Relaxed surfaces of MgNiBi (F-43m)

Miller indices refer to the conventional cell with roughly a = 6.2 Å. A slab's termination, or an adsorbate's site, needn't be the most stable one. Unless it was free, the lattice is the bulk crystal's, which may come from another functional.

A (110) slab with CO added as an adsorbate (Bi8CMg8Ni8O), relaxed in RPBE with the first 12 atoms held:
26
Lattice="4.487 6.3455 0 -4.487 6.3455 0 0 0 21.1905" pbc="T T F"
Bi 0 3.15 5.863
Bi 0 9.496 5.863
Mg 0 0.074 6.106
Mg 0 6.419 6.106
Ni -2.243 8.016 6.156
Ni 2.243 8.016 6.156
Ni 0 4.68 8.164
Bi -2.243 6.308 8.231
Bi 2.243 6.308 8.231
Mg -2.243 9.5 8.238
Mg 2.243 9.5 8.238
Ni 0 11.025 8.164
Bi 0 3.114 10.44
Mg 0 6.343 10.428
Bi 0 9.468 10.417
Ni -2.259 7.852 10.523
Ni 2.259 7.852 10.523
Mg 0 12.59 10.569
Ni 0 4.85 12.484
Mg -2.245 3.247 12.553
Mg 2.244 3.247 12.553
Bi -2.246 6.328 12.793
Bi 2.245 6.328 12.793
Ni 0 10.965 12.818
C -0.001 10.126 14.353
O -0.001 9.653 15.425
